Relaxed point defects in Er4Zr3O12 (P-1)

Each is one defect in a periodic cell, named by the atoms that it adds and removes. Nearby atoms may have rearranged, and its site needn't be the most stable one. Unless it was free, the lattice is the bulk crystal's, which may come from another functional.

Re in place of one Zr atom (Er16O48ReZr11, charge -1, atomic moments summing to 2 μB), loosely relaxed in r2SCAN:
76
Lattice="7.3194 -6.2343 0.0047 7.2576 1.2885 -6.2786 10.5214 4.9459 6.2742" pbc="T T T"
O 13.928 -3.022 -5.65
Er 11.717 -3.263 -5.442
O 10.143 -1.544 -5.155
O 7.506 0.316 -4.355
Zr 8.297 -1.603 -4.251
Zr 14.559 -1.64 -4.262
Er 11.382 -0.06 -3.845
O 11.35 -4.333 -3.55
O 12.473 -1.938 -3.608
O 10.317 1.897 -3.564
O 8.385 -2.984 -2.664
O 14.641 -3.013 -2.679
O 9.506 -0.597 -2.726
O 15.779 -0.617 -2.719
O 13.616 3.222 -2.684
Er 8.413 1.336 -2.497
Er 9.444 -4.891 -2.441
Er 14.711 1.334 -2.445
Zr 12.538 -3.347 -2.064
Zr 11.518 2.893 -2.062
O 5.995 0.924 -1.939
O 12.276 0.914 -1.941
O 18.541 0.92 -1.929
O 10.718 -3.4 -1.115
O 9.689 2.843 -1.128
O 15.954 2.816 -1.109
Er 9.15 -1.69 -0.863
Er 15.43 -1.707 -0.847
Er 14.446 4.554 -0.831
O 13.171 -1.862 -0.71
O 19.482 -1.878 -0.7
O 6.9 -1.824 -0.718
O 1.963 0.463 -0.431
O 8.242 0.529 -0.394
O 14.523 0.492 -0.373
O 20.793 0.493 -0.379
Re 0.001 0.001 -0.001
Zr 6.277 0.02 0.007
Zr 12.55 0.001 0
Zr 18.824 -0.019 -0.009
O 4.307 -0.491 0.378
O 10.577 -0.49 0.371
O 16.859 -0.527 0.393
O 23.137 -0.462 0.43
O 18.2 1.824 0.719
O 5.619 1.879 0.699
O 11.929 1.864 0.709
Er 10.655 -4.552 0.829
Er 9.67 1.709 0.846
Er 15.949 1.692 0.863
O 9.147 -2.815 1.108
O 15.412 -2.841 1.127
O 14.382 3.402 1.114
O 6.559 -0.918 1.928
O 12.824 -0.914 1.94
O 19.106 -0.921 1.939
Zr 13.583 -2.893 2.061
Zr 12.561 3.349 2.062
Er 10.389 -1.332 2.444
Er 15.658 4.894 2.441
Er 16.687 -1.335 2.496
O 11.485 -3.221 2.683
O 9.322 0.618 2.718
O 15.594 0.598 2.726
O 10.46 3.015 2.678
O 16.715 2.985 2.663
O 13.75 4.334 3.548
O 14.783 -1.894 3.562
O 12.627 1.941 3.607
Er 13.717 0.062 3.844
Zr 10.541 1.643 4.26
Zr 16.802 1.606 4.251
O 17.594 -0.314 4.353
O 14.957 1.544 5.153
Er 13.384 3.266 5.441
O 11.173 3.022 5.651

Re in place of one Zr atom (Er16O48ReZr11, charge -3), loosely relaxed in r2SCAN:
76
Lattice="7.3194 -6.2343 0.0047 7.2576 1.2885 -6.2786 10.5214 4.9459 6.2742" pbc="T T T"
Zr 14.642 -4.727 -6.035
Er 11.722 -3.234 -5.44
O 10.163 -1.568 -5.141
Re 14.758 -2.434 -4.275
O 7.557 0.24 -4.293
Zr 8.336 -1.651 -4.169
Er 11.57 -0.101 -3.871
O 12.656 -2.044 -3.7
O 11.251 -4.333 -3.588
O 10.481 1.818 -3.548
O 15.812 -0.658 -2.662
O 9.579 -0.642 -2.704
O 8.364 -3.021 -2.621
Er 8.496 1.413 -2.613
O 13.629 3.227 -2.646
Er 14.685 1.256 -2.479
Er 9.426 -4.913 -2.44
O 14.583 -3.081 -2.327
Zr 12.5 -3.376 -2.071
O 5.847 0.903 -1.959
Zr 11.548 2.854 -2.026
O 12.301 0.881 -1.886
O 18.522 0.92 -1.922
O 10.669 -3.401 -1.11
O 15.959 2.824 -1.088
O 9.732 2.865 -1.125
O 6.857 -1.682 -0.902
Er 9.096 -1.661 -0.841
Er 15.363 -1.68 -0.823
Er 14.441 4.546 -0.826
O 19.505 -1.869 -0.686
O 13.059 -1.805 -0.722
O 2.002 0.465 -0.426
O 20.795 0.491 -0.38
O 8.228 0.58 -0.435
O 14.501 0.483 -0.313
Zr 6.265 0.049 0.023
Zr 12.52 -0.02 0.031
Zr 18.823 -0.018 -0.013
O 6.585 -4.086 0.185
O 4.289 -0.531 0.344
O 10.529 -0.513 0.434
O 16.862 -0.509 0.403
O 23.171 -0.45 0.421
O 5.561 1.975 0.631
O 18.232 1.826 0.733
O 11.874 1.886 0.683
Er 9.62 1.695 0.833
Er 10.626 -4.548 0.859
Er 15.963 1.694 0.881
O 9.056 -2.905 1.093
O 15.381 -2.849 1.136
O 14.366 3.389 1.109
O 19.105 -0.937 1.918
O 6.42 -0.541 1.95
O 12.826 -0.939 1.963
Zr 12.536 3.34 2.038
Zr 13.549 -2.926 2.075
Er 10.301 -1.374 2.494
Er 16.67 -1.331 2.482
Er 15.648 4.884 2.467
O 16.708 2.965 2.646
O 11.465 -3.228 2.72
O 9.302 0.616 2.73
O 15.575 0.588 2.732
O 10.427 3.013 2.675
O 13.722 4.307 3.538
O 14.792 -1.899 3.581
O 12.592 1.916 3.565
Er 13.705 0.05 3.837
O 17.602 -0.401 4.283
Zr 16.79 1.569 4.325
Zr 10.523 1.655 4.254
O 14.873 1.547 5.11
Er 13.368 3.242 5.436
O 11.144 3.088 5.598

Re in place of one Zr atom (Er16O48ReZr11, charge -2, atomic moments summing to 1 μB), loosely relaxed in r2SCAN:
76
Lattice="7.3194 -6.2343 0.0047 7.2576 1.2885 -6.2786 10.5214 4.9459 6.2742" pbc="T T T"
Zr 14.64 -4.811 -6.106
Er 11.713 -3.231 -5.443
O 10.175 -1.572 -5.144
O 7.566 0.273 -4.3
Re 14.819 -2.243 -4.209
Zr 8.339 -1.643 -4.174
Er 11.587 -0.101 -3.874
O 12.691 -2.062 -3.677
O 11.28 -4.327 -3.58
O 10.5 1.813 -3.552
O 15.748 -0.767 -2.776
O 9.586 -0.637 -2.722
O 13.645 3.217 -2.654
O 8.377 -3.025 -2.636
Er 8.538 1.415 -2.596
Er 14.682 1.254 -2.494
Er 9.447 -4.912 -2.434
O 14.582 -3.108 -2.341
Zr 12.507 -3.386 -2.036
O 5.845 0.889 -1.96
Zr 11.569 2.853 -2.026
O 12.318 0.878 -1.89
O 18.518 0.893 -1.929
O 10.669 -3.403 -1.104
O 15.971 2.824 -1.093
O 9.749 2.855 -1.129
O 6.875 -1.711 -0.884
Er 9.117 -1.65 -0.86
Er 15.378 -1.703 -0.825
Er 14.447 4.538 -0.831
O 19.52 -1.871 -0.69
O 13.085 -1.812 -0.712
O 8.246 0.572 -0.454
O 2.004 0.473 -0.397
O 20.809 0.492 -0.384
O 14.533 0.465 -0.349
Zr 6.277 0.043 0.009
Zr 12.545 -0.019 0.026
Zr 18.837 -0.023 -0.011
O 6.655 -4.147 0.307
O 4.301 -0.528 0.34
O 10.553 -0.512 0.426
O 16.875 -0.516 0.389
O 23.178 -0.448 0.443
O 5.581 1.977 0.608
O 18.243 1.842 0.709
O 11.894 1.879 0.684
Er 9.639 1.684 0.83
Er 10.671 -4.549 0.866
Er 15.974 1.688 0.868
O 9.087 -2.872 1.068
O 15.398 -2.854 1.125
O 14.373 3.382 1.115
O 19.107 -0.942 1.927
O 6.426 -0.539 1.939
O 12.842 -0.941 1.962
Zr 12.541 3.329 2.045
Zr 13.569 -2.925 2.069
Er 10.336 -1.379 2.473
Er 16.687 -1.342 2.473
Er 15.633 4.861 2.478
O 16.727 2.963 2.648
O 11.485 -3.238 2.708
O 9.313 0.585 2.733
O 15.602 0.586 2.731
O 10.433 2.991 2.671
O 13.724 4.306 3.547
O 14.808 -1.907 3.576
O 12.604 1.908 3.583
Er 13.727 0.044 3.83
Zr 10.527 1.629 4.246
O 17.602 -0.403 4.31
Zr 16.811 1.574 4.312
O 14.917 1.54 5.124
Er 13.387 3.238 5.438
O 11.139 3.111 5.573

Re in place of one Zr atom (Er16O48ReZr11, charge +3), loosely relaxed in r2SCAN:
76
Lattice="7.3194 -6.2343 0.0047 7.2576 1.2885 -6.2786 10.5214 4.9459 6.2742" pbc="T T T"
Er 11.652 -3.235 -5.447
O 14.085 -2.904 -5.359
O 10.152 -1.551 -5.14
Zr 8.268 -1.612 -4.282
O 7.555 0.409 -4.34
Re 14.582 -1.646 -4.101
Er 11.328 -0.084 -3.804
O 11.343 -4.25 -3.518
O 12.63 -1.884 -3.53
O 10.308 1.863 -3.546
O 14.703 -2.96 -2.777
O 15.672 -0.711 -2.77
O 8.367 -3.001 -2.736
O 9.488 -0.614 -2.712
O 13.588 3.216 -2.688
Er 8.466 1.315 -2.456
Er 9.432 -4.891 -2.445
Er 14.699 1.386 -2.408
Zr 12.472 -3.346 -1.96
O 12.309 0.9 -1.983
O 18.543 0.895 -1.96
O 6.015 0.975 -1.966
Zr 11.507 2.888 -2.047
O 9.65 2.826 -1.13
O 15.928 2.84 -1.147
O 10.682 -3.385 -1.041
O 6.861 -1.797 -0.876
Er 9.102 -1.68 -0.883
Er 14.378 4.567 -0.851
O 13.216 -1.886 -0.706
O 19.439 -1.843 -0.741
Er 15.461 -1.701 -0.746
O 1.989 0.493 -0.366
O 8.242 0.48 -0.37
O 14.528 0.485 -0.408
O 20.786 0.523 -0.356
Zr 6.268 0.019 -0.156
Zr 12.545 0.005 -0.018
Zr 18.82 -0.004 0.013
O 10.582 -0.563 0.359
O 4.353 -0.503 0.439
O 16.853 -0.5 0.399
O 23.149 -0.386 0.386
O 18.178 1.894 0.622
O 5.666 1.846 0.668
O 11.914 1.86 0.676
Er 15.922 1.717 0.822
Er 10.764 -4.634 0.871
Er 9.657 1.697 0.863
O 15.422 -2.84 1.141
O 14.359 3.45 1.104
O 8.898 -2.845 1.202
O 6.68 -1.243 1.848
O 12.792 -0.925 1.935
O 19.083 -0.928 1.955
Zr 13.583 -2.895 2.056
Zr 12.545 3.336 2.068
Er 10.496 -1.308 2.439
Er 15.603 4.928 2.407
Er 16.676 -1.349 2.475
O 11.445 -3.26 2.63
O 16.708 3.045 2.571
O 9.311 0.552 2.728
O 15.585 0.614 2.692
O 10.439 2.979 2.684
O 14.767 -1.893 3.549
O 12.624 1.951 3.635
O 13.76 4.361 3.563
Er 13.717 0.06 3.833
Zr 16.775 1.639 4.116
Zr 10.526 1.581 4.231
O 17.552 -0.322 4.412
O 15.009 1.538 5.168
Er 13.446 3.235 5.422
O 11.157 3.082 5.606
Zr 10.57 4.881 6.258

Re in place of one Zr atom (Er32O96ReZr23, charge +1, atomic moments summing to 2 μB), relaxed in r2SCAN:
152
Lattice="1.966 2.5769 -12.5574 3.0726 -11.1803 -6.2693 -11.5662 1.2884 -6.2788" pbc="T T T"
O -3.465 -6.711 -22.378
O -6.448 -5.375 -21.503
Er -5.352 -7.25 -21.282
Zr -2.267 -5.717 -20.877
O -1.502 -7.696 -20.76
O -4.106 -5.772 -19.953
Er -5.673 -4.07 -19.676
O -7.937 -4.223 -19.564
O -1.648 -4.237 -19.529
O -9.055 2.121 -19.541
O -5.543 -8.102 -19.21
O 0.768 -8.13 -19.19
O -6.588 -1.862 -19.217
O -4.251 -2.87 -18.456
O -1.861 -6.739 -18.134
Er -4.121 -6.905 -17.987
Er 2.161 -6.89 -18.001
Er -5.165 -0.672 -17.985
O -5.692 -5.202 -17.715
O 0.598 -5.224 -17.713
O -6.744 1.033 -17.716
O -9.311 2.974 -16.977
O -8.271 -3.28 -16.904
O -1.997 -3.289 -16.895
Zr -7.517 -5.26 -16.775
Zr -1.24 -5.269 -16.775
Zr -8.566 0.965 -16.774
Er -4.435 -3.716 -16.386
Er 1.847 -3.723 -16.385
Er -5.482 2.523 -16.39
O -3.338 -5.6 -16.163
O 2.965 -5.611 -16.215
O -4.389 0.641 -16.165
O -4.47 -7.997 -16.112
O 1.831 -8.003 -16.144
O -5.506 -1.763 -16.114
O 0.779 -1.759 -16.104
O -6.321 -4.277 -15.27
O -0.037 -4.271 -15.276
O -7.382 1.971 -15.284
O -7.445 -6.678 -15.224
O -1.163 -6.67 -15.224
O -8.483 -0.44 -15.234
O -2.206 -0.429 -15.231
Er -6.342 -8.543 -14.995
Er -0.062 -8.548 -14.998
Er -7.383 -2.32 -14.997
Er -1.122 -2.323 -15.004
Zr -3.262 -7.001 -14.609
Zr 3.023 -7.002 -14.631
Zr -4.308 -0.766 -14.615
Zr 1.944 -0.776 -14.622
O -2.503 -8.975 -14.489
O 3.783 -8.98 -14.501
O -3.547 -2.743 -14.492
O 2.723 -2.746 -14.5
O -5.097 -7.089 -13.664
O 1.199 -7.065 -13.688
O -6.137 -0.824 -13.672
O 0.135 -0.818 -13.675
Er -6.648 -5.363 -13.395
Er -0.378 -5.36 -13.4
Er -7.7 0.876 -13.401
Er -1.429 0.865 -13.429
O -2.638 -5.525 -13.258
O -9.954 0.707 -13.251
O -3.678 0.71 -13.264
O -8.905 -5.563 -13.205
O -6.644 -9.36 -12.859
O -0.257 -9.386 -12.926
O -7.57 -3.168 -12.929
O -1.296 -3.153 -12.935
Zr -2.225 -9.886 -12.552
Zr -3.264 -3.658 -12.552
Zr 3.008 -3.653 -12.564
Zr -4.302 2.571 -12.553
Zr -9.535 -3.662 -12.541
O -5.231 -4.162 -12.17
O 1.043 -4.147 -12.176
O 0.116 2.047 -12.245
O -6.27 2.07 -12.179
O 3.427 -8.022 -11.854
O 2.378 -1.752 -11.899
O -2.849 -8.025 -11.84
O -3.889 -1.79 -11.847
Er -5.098 -8.18 -11.675
Er 1.173 -8.192 -11.704
Er -6.149 -1.955 -11.705
Er 0.121 -1.952 -11.71
O -6.662 -6.497 -11.43
O -0.391 -6.492 -11.433
O -7.726 -0.251 -11.416
O -1.43 -0.226 -11.441
O -9.25 -4.569 -10.604
O -2.98 -4.573 -10.613
O -10.31 1.664 -10.604
O -4.024 1.66 -10.616
Zr -8.471 -6.539 -10.484
Zr -2.219 -6.549 -10.49
Zr -9.55 -0.313 -10.474
Zr -3.265 -0.314 -10.496
Er -5.405 -4.992 -10.1
Er 0.856 -4.995 -10.108
Er -6.466 1.232 -10.107
Er -0.185 1.228 -10.11
O -4.321 -6.886 -9.874
O 1.956 -6.875 -9.871
O -5.364 -0.645 -9.881
O 0.919 -0.637 -9.881
O 0.855 -9.286 -9.821
O -6.49 -3.044 -9.829
O -0.206 -3.038 -9.834
O -7.306 -5.556 -9.001
O -1.021 -5.552 -8.99
O -8.358 0.688 -8.961
O -2.057 0.681 -8.993
O -2.138 -7.956 -8.94
O -9.492 -1.704 -8.89
O -3.189 -1.715 -8.942
Er -1.045 -9.839 -8.715
Er -8.374 -3.592 -8.72
Er -2.092 -3.599 -8.718
Zr 2.039 -8.28 -8.33
Zr 0.99 -2.055 -8.33
Zr -5.287 -2.046 -8.33
O -4.53 -4.027 -8.21
O 1.744 -4.035 -8.201
O 2.785 -10.29 -8.128
O 0.217 -8.348 -7.388
O -7.125 -2.091 -7.392
O -0.835 -2.113 -7.39
Er -1.362 -6.644 -7.119
Er -8.688 -0.426 -7.104
Er -2.407 -0.41 -7.118
O -4.667 -0.576 -6.971
O -2.276 -4.445 -6.649
Zr -4.247 -4.946 -6.274
Zr 0.983 1.288 -6.278
O 0.061 -5.454 -5.888
O -7.295 0.815 -5.915
O -0.984 0.787 -5.895
O 2.528 -9.436 -5.564
O -4.879 -3.079 -5.575
O 1.41 -3.093 -5.541
Er -0.854 -3.245 -5.429
O -2.421 -1.544 -5.152
O -5.025 0.381 -4.345
Zr -4.261 -1.598 -4.228
Er -1.175 -0.065 -3.823
O -0.079 -1.94 -3.602
O -3.062 -0.604 -2.727
Re 0 0 0

Re in place of one Zr atom (Er32O96ReZr23, atomic moments summing to 2.9 μB), relaxed in r2SCAN:
152
Lattice="1.966 2.5769 -12.5574 3.0726 -11.1803 -6.2693 -11.5662 1.2884 -6.2788" pbc="T T T"
O -3.476 -6.709 -22.383
O -6.454 -5.379 -21.5
Er -5.363 -7.252 -21.288
Zr -2.273 -5.715 -20.886
O -1.515 -7.693 -20.764
O -4.105 -5.773 -19.954
Er -5.674 -4.073 -19.681
O -7.931 -4.235 -19.543
O -1.653 -4.235 -19.535
O -8.998 2.044 -19.545
O -5.544 -8.101 -19.213
O 0.741 -8.106 -19.203
O -6.588 -1.869 -19.21
O -4.25 -2.872 -18.456
O -1.863 -6.741 -18.124
Er -4.121 -6.904 -17.986
Er 2.17 -6.913 -17.989
Er -5.164 -0.667 -17.991
O -5.69 -5.203 -17.71
O 0.589 -5.204 -17.707
O -6.739 1.028 -17.718
O -9.324 2.96 -16.963
O -8.275 -3.283 -16.896
O -1.998 -3.285 -16.894
Zr -7.517 -5.261 -16.771
Zr -1.238 -5.263 -16.77
Zr -8.568 0.975 -16.789
Er -4.434 -3.714 -16.387
Er 1.844 -3.709 -16.382
Er -5.484 2.522 -16.391
O -3.339 -5.597 -16.159
O 2.939 -5.597 -16.173
O -4.386 0.641 -16.163
O -4.463 -7.995 -16.112
O 1.813 -7.995 -16.115
O -5.502 -1.759 -16.116
O 0.773 -1.754 -16.109
O -6.318 -4.27 -15.27
O -0.039 -4.268 -15.267
O -7.381 1.972 -15.285
O -7.438 -6.672 -15.222
O -1.162 -6.668 -15.22
O -8.483 -0.431 -15.235
O -2.203 -0.43 -15.23
Er -6.348 -8.557 -14.985
Er -0.065 -8.549 -14.992
Er -7.384 -2.313 -15.001
Er -1.11 -2.314 -14.999
Zr -3.261 -7.004 -14.61
Zr 3.016 -7 -14.621
Zr -4.297 -0.764 -14.613
Zr 1.967 -0.752 -14.606
O -2.501 -8.979 -14.487
O 3.779 -8.979 -14.494
O -3.545 -2.743 -14.491
O 2.728 -2.737 -14.487
O -5.09 -7.074 -13.668
O 1.192 -7.061 -13.671
O -6.13 -0.82 -13.678
O 0.14 -0.825 -13.673
Er -6.649 -5.364 -13.397
Er -0.38 -5.362 -13.396
Er -7.702 0.877 -13.406
Er -1.405 0.882 -13.408
O -2.638 -5.524 -13.257
O -9.956 0.711 -13.258
O -3.671 0.713 -13.262
O -8.908 -5.533 -13.239
O -6.555 -9.408 -12.922
O -0.252 -9.389 -12.921
O -7.569 -3.159 -12.933
O -1.295 -3.157 -12.93
Zr -3.264 -3.658 -12.552
Zr 3.01 -3.661 -12.559
Zr -4.304 2.574 -12.557
Zr -2.223 -9.89 -12.548
Zr -9.537 -3.655 -12.546
O -5.232 -4.159 -12.175
O 1.042 -4.157 -12.172
O -6.275 2.074 -12.183
O 0.028 2.092 -12.183
O 2.381 -1.783 -11.865
O -2.856 -8.029 -11.843
O 3.429 -8.026 -11.846
O -3.889 -1.791 -11.848
Er -5.123 -8.197 -11.697
Er 1.175 -8.192 -11.699
Er -6.147 -1.953 -11.709
Er 0.122 -1.951 -11.708
O -6.667 -6.49 -11.431
O -0.397 -6.495 -11.427
O -7.72 -0.254 -11.434
O -1.437 -0.242 -11.437
O -9.256 -4.578 -10.619
O -2.982 -4.572 -10.614
O -10.307 1.664 -10.611
O -4.026 1.663 -10.618
Zr -8.495 -6.564 -10.499
Zr -2.23 -6.551 -10.492
Zr -9.544 -0.316 -10.484
Zr -3.266 -0.311 -10.495
Er -5.418 -5.001 -10.105
Er 0.856 -5.002 -10.104
Er -6.462 1.234 -10.112
Er -0.179 1.243 -10.12
O -4.325 -6.886 -9.875
O 1.956 -6.883 -9.87
O -5.365 -0.647 -9.885
O 0.911 -0.643 -9.883
O 0.853 -9.288 -9.82
O -6.488 -3.047 -9.838
O -0.21 -3.045 -9.835
O -7.301 -5.562 -8.996
O -1.026 -5.557 -8.989
O -8.341 0.68 -8.99
O -2.065 0.68 -8.993
O -2.142 -7.957 -8.942
O -9.467 -1.718 -8.932
O -3.189 -1.718 -8.946
Er -1.043 -9.837 -8.714
Er -8.372 -3.607 -8.723
Er -2.094 -3.602 -8.718
Zr 2.041 -8.291 -8.316
Zr -5.289 -2.052 -8.335
Zr 0.99 -2.054 -8.333
O -4.529 -4.03 -8.211
O 1.747 -4.032 -8.209
O 2.797 -10.276 -8.143
O 0.211 -8.344 -7.387
O -7.116 -2.112 -7.398
O -0.837 -2.112 -7.395
Er -1.364 -6.648 -7.115
Er -8.697 -0.403 -7.116
Er -2.407 -0.412 -7.119
O -4.664 -0.575 -6.981
O -2.278 -4.444 -6.649
Zr -4.247 -4.946 -6.274
Zr 0.983 1.288 -6.278
O 0.06 -5.446 -5.895
O -7.269 0.791 -5.902
O -0.983 0.786 -5.892
O 2.47 -9.359 -5.561
O -4.875 -3.081 -5.57
O 1.403 -3.08 -5.562
Er -0.854 -3.243 -5.425
O -2.422 -1.543 -5.151
O -5.013 0.377 -4.34
Zr -4.254 -1.601 -4.219
Er -1.165 -0.063 -3.817
O -0.073 -1.937 -3.605
O -3.052 -0.607 -2.722
Re 0 0 0

Re in place of one Zr atom (Er32O96ReZr23, charge +2, atomic moments summing to 1 μB), relaxed in r2SCAN:
152
Lattice="1.966 2.5769 -12.5574 3.0726 -11.1803 -6.2693 -11.5662 1.2884 -6.2788" pbc="T T T"
O -3.463 -6.712 -22.375
O -6.445 -5.372 -21.502
Er -5.342 -7.238 -21.268
Zr -2.26 -5.718 -20.873
O -1.497 -7.697 -20.76
O -4.106 -5.774 -19.955
Er -5.672 -4.068 -19.671
O -7.939 -4.215 -19.572
O -9.073 2.197 -19.589
O -1.648 -4.238 -19.527
O -5.544 -8.102 -19.204
O 0.778 -8.141 -19.189
O -6.589 -1.856 -19.22
O -4.253 -2.867 -18.455
O -1.857 -6.739 -18.136
Er -4.116 -6.904 -17.988
Er 2.127 -6.872 -17.995
Er -5.163 -0.678 -17.983
O -5.694 -5.204 -17.716
O 0.598 -5.227 -17.715
O -6.75 1.038 -17.721
O -9.269 3.014 -17.049
O -8.27 -3.281 -16.91
O -2.003 -3.289 -16.895
Zr -7.516 -5.262 -16.78
Zr -1.247 -5.267 -16.775
Zr -8.555 0.941 -16.757
Er -4.435 -3.719 -16.385
Er 1.845 -3.731 -16.385
Er -5.481 2.526 -16.388
O -3.339 -5.605 -16.162
O 2.974 -5.616 -16.228
O -4.395 0.639 -16.168
O -4.471 -7.998 -16.111
O 1.829 -8.004 -16.15
O -5.51 -1.768 -16.113
O 0.778 -1.763 -16.106
O -6.327 -4.293 -15.27
O -0.039 -4.271 -15.28
O -7.397 1.976 -15.287
O -7.462 -6.703 -15.224
O -1.165 -6.669 -15.223
O -8.479 -0.45 -15.238
O -2.209 -0.427 -15.232
Er -6.308 -8.538 -15.005
Er -0.07 -8.546 -14.998
Er -7.382 -2.332 -14.993
Er -1.132 -2.326 -15.008
Zr -3.256 -6.998 -14.601
Zr 3.026 -7.002 -14.635
Zr -4.314 -0.769 -14.616
Zr 1.932 -0.797 -14.642
O -2.502 -8.974 -14.489
O 3.795 -8.983 -14.518
O 2.72 -2.753 -14.508
O -3.548 -2.744 -14.494
O -5.101 -7.102 -13.659
O 1.202 -7.067 -13.694
O -6.142 -0.827 -13.671
O 0.139 -0.809 -13.679
Er -6.649 -5.372 -13.39
Er -0.374 -5.355 -13.4
Er -7.697 0.876 -13.394
Er -1.442 0.855 -13.445
O -2.636 -5.525 -13.256
O -3.682 0.709 -13.267
O -8.909 -5.595 -13.175
O -9.95 0.705 -13.245
O -0.258 -9.386 -12.926
O -7.57 -3.185 -12.929
O -1.296 -3.146 -12.937
O -6.673 -9.37 -12.837
Zr -2.225 -9.885 -12.551
Zr -3.263 -3.658 -12.553
Zr 3.01 -3.649 -12.568
Zr -4.302 2.57 -12.554
Zr -9.537 -3.666 -12.537
O 0.145 2.056 -12.268
O -5.231 -4.169 -12.169
O 1.043 -4.13 -12.176
O -6.269 2.071 -12.179
O 3.423 -8.02 -11.86
O 2.382 -1.72 -11.93
O -2.845 -8.024 -11.839
O -3.891 -1.79 -11.849
Er -5.085 -8.17 -11.66
Er 1.17 -8.191 -11.711
Er -6.153 -1.96 -11.705
Er 0.122 -1.944 -11.715
O -6.666 -6.506 -11.426
O -0.385 -6.488 -11.434
O -7.729 -0.249 -11.411
O -1.426 -0.213 -11.446
O -9.247 -4.562 -10.597
O -2.979 -4.571 -10.612
O -10.322 1.667 -10.588
O -4.026 1.659 -10.616
Zr -8.459 -6.518 -10.463
Zr -2.213 -6.546 -10.489
Zr -9.553 -0.314 -10.471
Zr -3.271 -0.317 -10.504
Er -5.395 -4.989 -10.097
Er 0.855 -4.983 -10.112
Er -6.457 1.231 -10.108
Er -0.218 1.223 -10.101
O -4.318 -6.888 -9.873
O 1.952 -6.866 -9.867
O -5.362 -0.646 -9.882
O 0.936 -0.613 -9.881
O 0.87 -9.291 -9.818
O -6.488 -3.044 -9.825
O -0.2 -3.022 -9.835
O -7.305 -5.552 -8.999
O -1.017 -5.547 -8.992
O -8.356 0.688 -8.955
O -2.056 0.683 -8.994
O -2.132 -7.954 -8.937
O -9.501 -1.699 -8.877
O -3.188 -1.71 -8.943
Er -1.046 -9.841 -8.717
Er -8.372 -3.584 -8.72
Er -2.092 -3.597 -8.72
Zr 2.029 -8.256 -8.348
Zr 0.989 -2.053 -8.325
Zr -5.28 -2.048 -8.33
O -4.524 -4.026 -8.21
O 1.743 -4.034 -8.196
O 2.742 -10.329 -8.056
O 0.223 -8.353 -7.384
O -7.125 -2.088 -7.39
O -0.833 -2.111 -7.389
Er -1.364 -6.637 -7.122
Er -8.654 -0.443 -7.11
Er -2.411 -0.411 -7.117
O -4.67 -0.576 -6.969
O -2.274 -4.448 -6.65
Zr -4.247 -4.946 -6.274
Zr 0.983 1.288 -6.278
O 0.062 -5.459 -5.885
O -7.305 0.826 -5.916
O -0.983 0.786 -5.901
O -4.88 -3.077 -5.578
O 2.546 -9.512 -5.516
O 1.412 -3.1 -5.534
Er -0.855 -3.247 -5.434
O -2.421 -1.541 -5.15
O -5.03 0.382 -4.345
Zr -4.267 -1.597 -4.233
Er -1.185 -0.077 -3.837
O -0.082 -1.943 -3.604
O -3.064 -0.603 -2.73
Re 0 0 0

Re in place of one Zr atom (Er16O48ReZr11, charge +3), loosely relaxed in HSE06:
76
Lattice="7.3194 -6.2343 0.0047 7.2576 1.2885 -6.2786 10.5214 4.9459 6.2742" pbc="T T T"
O 14.115 -3.347 -5.471
Er 11.652 -3.2 -5.44
O 10.111 -1.564 -5.175
O 7.63 0.463 -4.582
Zr 8.313 -1.667 -4.189
Zr 14.625 -1.553 -4.176
Er 11.394 -0.037 -3.833
O 12.515 -1.962 -3.697
O 11.349 -4.348 -3.611
O 10.324 1.89 -3.557
O 9.435 -0.629 -2.753
O 8.331 -3.089 -2.688
O 14.657 -2.995 -2.667
O 15.754 -0.601 -2.738
O 13.597 3.242 -2.646
Er 9.539 -4.884 -2.466
Er 14.668 1.347 -2.441
Er 8.453 1.379 -2.43
Zr 12.586 -3.327 -2.085
Zr 11.501 2.895 -2.067
O 6.015 0.918 -1.98
O 12.263 0.927 -1.931
O 18.564 0.903 -1.941
O 10.736 -3.462 -1.143
O 9.676 2.809 -1.126
O 15.958 2.838 -1.119
Er 14.351 4.504 -0.888
Er 9.164 -1.696 -0.823
Er 15.433 -1.689 -0.835
O 13.161 -1.855 -0.749
O 19.421 -1.847 -0.713
O 6.895 -1.943 -0.629
O 8.233 0.474 -0.389
O 14.517 0.504 -0.378
O 20.834 0.465 -0.351
O 1.773 0.53 -0.245
Re 7.32 -6.233 0.004
Zr 6.276 0.008 0.001
Zr 12.55 0.001 -0.001
Zr 18.824 -0.007 -0.003
O 23.324 -0.523 0.249
O 4.265 -0.463 0.349
O 10.583 -0.502 0.377
O 16.867 -0.472 0.388
O 18.205 1.946 0.626
O 5.68 1.848 0.713
O 11.939 1.857 0.748
Er 9.668 1.691 0.834
Er 15.936 1.698 0.822
Er 10.75 -4.501 0.888
O 9.142 -2.836 1.118
O 15.424 -2.807 1.125
O 14.364 3.464 1.143
O 6.536 -0.902 1.94
O 12.838 -0.926 1.93
O 19.085 -0.916 1.979
Zr 13.599 -2.894 2.067
Zr 12.514 3.329 2.085
Er 16.648 -1.377 2.429
Er 10.431 -1.346 2.441
Er 15.563 4.885 2.464
O 11.503 -3.24 2.646
O 9.345 0.603 2.737
O 10.443 2.996 2.666
O 16.77 3.089 2.687
O 15.665 0.631 2.751
O 14.776 -1.889 3.557
O 13.751 4.35 3.611
O 12.585 1.963 3.697
Er 13.706 0.038 3.831
Zr 10.475 1.554 4.175
Zr 16.787 1.669 4.187
O 17.469 -0.463 4.58
O 14.989 1.565 5.173
Er 13.452 3.197 5.438
O 10.981 3.352 5.468
